Relaxed surfaces of AgHf7Ga2 (P4/mmm)

Miller indices refer to the conventional cell with roughly a = 4.3 Å, c = 21.5 Å. A slab's termination, or an adsorbate's site, needn't be the most stable one. Unless it was free, the lattice is the bulk crystal's, which may come from another functional.

A (001) slab (2 Ag, 4 Ga and 14 Hf atoms), relaxed in r2SCAN with the first 11 atoms held:
20
Lattice="4.2856 0 0 0 4.2856 0 0 0 34.3054" pbc="T T F"
Hf 2.143 2.143 11.748
Hf 2.143 0 13.925
Hf 0 2.143 13.925
Ga 0 0 16.059
Hf 2.143 2.143 16.064
Hf 2.143 0 18.218
Hf 0 2.143 18.218
Ga 0 0 20.376
Hf 2.143 2.143 20.372
Hf 2.143 0 22.51
Hf 0 2.143 22.51
Ag 0 0 7.585
Ag 2.143 2.143 7.552
Hf 2.143 0 9.642
Hf 0 2.143 9.642
Ga 0 0 11.712
Ga 0 0 24.713
Hf 2.143 2.143 24.687
Hf 2.143 0 26.773
Hf 0 2.143 26.773

A (115) slab (10 Ag, 20 Ga and 70 Hf atoms), relaxed in r2SCAN:
100
Lattice="6.0607 0 0 3.0304 26.2499 0 0 0 24.9878" pbc="T T F"
Ag 3.03 24.516 7.528
Hf 1.518 0.914 7.577
Hf 4.542 0.914 7.577
Hf 3.03 3.445 7.589
Ga 6.061 3.45 7.554
Hf 1.499 6.118 7.576
Hf 4.562 6.118 7.576
Hf 6.061 8.72 7.558
Ga 3.03 8.754 7.56
Hf 1.535 11.385 7.565
Hf 4.526 11.385 7.565
Hf 3.03 14 7.579
Ga 6.061 14.018 7.578
Hf 4.566 16.657 7.605
Hf 7.556 16.657 7.605
Hf 6.061 19.283 7.583
Hf 4.527 21.918 7.588
Hf 7.595 21.918 7.588
Ag 6.061 24.527 7.619
Ga 3.03 19.349 7.655
Ga 3.03 1.714 9.969
Hf 6.061 1.709 10.034
Hf 1.538 4.379 10.029
Hf 4.522 4.379 10.029
Hf 3.03 6.979 10.015
Ga 6.061 6.994 9.963
Hf 1.495 9.638 10.012
Hf 4.566 9.638 10.012
Hf 6.061 12.237 10.011
Ga 3.03 12.26 9.964
Hf 4.524 14.897 10.023
Hf 7.597 14.897 10.023
Ga 6.061 17.562 10.034
Hf 4.561 20.139 10.041
Hf 7.561 20.139 10.041
Ag 3.03 22.74 10.003
Ag 6.061 22.714 10.012
Hf 4.544 25.391 10.007
Hf 7.577 25.391 10.007
Hf 3.03 17.514 10.077
Hf 4.551 23.618 12.446
Hf 7.571 23.618 12.446
Hf 1.512 2.629 12.504
Hf 4.548 2.629 12.504
Ga 3.03 5.25 12.498
Hf 6.061 5.251 12.493
Hf 1.515 7.877 12.494
Hf 4.546 7.877 12.494
Hf 3.03 10.504 12.495
Ga 6.061 10.505 12.49
Hf 1.518 13.126 12.484
Hf 4.543 13.126 12.484
Ga 3.03 15.804 12.533
Hf 6.061 15.767 12.529
Hf 4.551 18.387 12.542
Hf 7.571 18.387 12.542
Ag 3.03 21.002 12.494
Ag 6.061 21.002 12.494
Ga 3.03 26.201 12.455
Hf 6.061 26.238 12.459
Hf 4.561 21.866 14.947
Hf 7.561 21.866 14.947
Hf 3.03 24.491 14.911
Hf 1.494 0.858 14.964
Hf 4.567 0.858 14.964
Hf 3.03 3.518 14.976
Ga 6.061 3.495 15.024
Hf 1.535 6.117 14.975
Hf 4.525 6.117 14.975
Ga 3.03 8.761 15.024
Hf 6.061 8.776 14.972
Hf 1.492 11.376 14.959
Hf 4.569 11.376 14.959
Hf 3.03 14.046 14.954
Ga 6.061 14.041 15.019
Hf 4.544 16.614 14.981
Hf 7.577 16.614 14.981
Ag 3.03 19.265 14.985
Ag 6.061 19.291 14.976
Ga 6.061 24.442 14.954
Ga 3.03 22.656 17.333
Ga 3.03 1.737 17.41
Hf 6.061 1.755 17.409
Hf 1.495 4.37 17.422
Hf 4.566 4.37 17.422
Hf 3.03 7.035 17.43
Ga 6.061 7.001 17.428
Hf 1.531 9.637 17.412
Hf 4.529 9.637 17.412
Ga 3.03 12.305 17.433
Hf 6.061 12.31 17.398
Hf 4.549 14.841 17.411
Hf 7.573 14.841 17.411
Ag 6.061 17.477 17.369
Hf 4.527 20.087 17.4
Hf 7.595 20.087 17.4
Hf 6.061 22.721 17.405
Hf 4.566 25.348 17.382
Hf 7.556 25.348 17.382
Ag 3.03 17.489 17.46

A (100) slab (6 Ag, 12 Ga and 42 Hf atoms), relaxed in r2SCAN with the first 20 atoms held:
60
Lattice="4.2856 0 0 0 21.4355 0 0 0 25.7139" pbc="T T F"
Ag 2.143 0 11.786
Hf 0 2.13 11.786
Hf 2.143 4.248 11.786
Hf 0 6.425 11.786
Hf 2.143 8.564 11.786
Hf 0 10.718 11.786
Hf 2.143 12.872 11.786
Hf 0 15.01 11.786
Hf 2.143 17.188 11.786
Hf 0 19.305 11.786
Ag 0 0 13.928
Hf 2.143 2.13 13.928
Ga 0 4.21 13.928
Hf 2.143 6.425 13.928
Ga 0 8.559 13.928
Hf 2.143 10.718 13.928
Ga 0 12.876 13.928
Hf 2.143 15.01 13.928
Ga 0 17.226 13.928
Hf 2.143 19.305 13.928
Hf 0 2.134 7.519
Hf 2.143 8.565 7.522
Hf 0 10.718 7.537
Hf 2.143 12.871 7.522
Hf 0 19.302 7.519
Ag 2.143 0 7.62
Hf 2.143 4.296 7.577
Hf 0 6.42 7.554
Hf 0 15.016 7.554
Hf 2.143 17.139 7.577
Ag 0 0 9.628
Hf 2.143 2.166 9.624
Ga 0 4.232 9.604
Hf 2.143 6.436 9.615
Ga 0 8.569 9.583
Hf 2.143 10.718 9.603
Ga 0 12.867 9.583
Hf 2.143 14.999 9.615
Ga 0 17.204 9.604
Hf 2.143 19.269 9.624
Hf 0 2.135 16.106
Hf 2.143 4.281 16.086
Hf 0 6.451 16.107
Hf 2.143 8.578 16.107
Hf 0 10.718 16.118
Hf 2.143 12.857 16.107
Hf 0 14.984 16.107
Hf 2.143 17.155 16.086
Hf 0 19.301 16.106
Ag 2.143 0 16.176
Ag 0 0 18.108
Ga 0 4.276 18.115
Ga 0 8.562 18.127
Ga 0 12.874 18.127
Ga 0 17.159 18.115
Hf 2.143 2.329 18.25
Hf 2.143 6.452 18.233
Hf 2.143 10.718 18.249
Hf 2.143 14.983 18.233
Hf 2.143 19.107 18.25
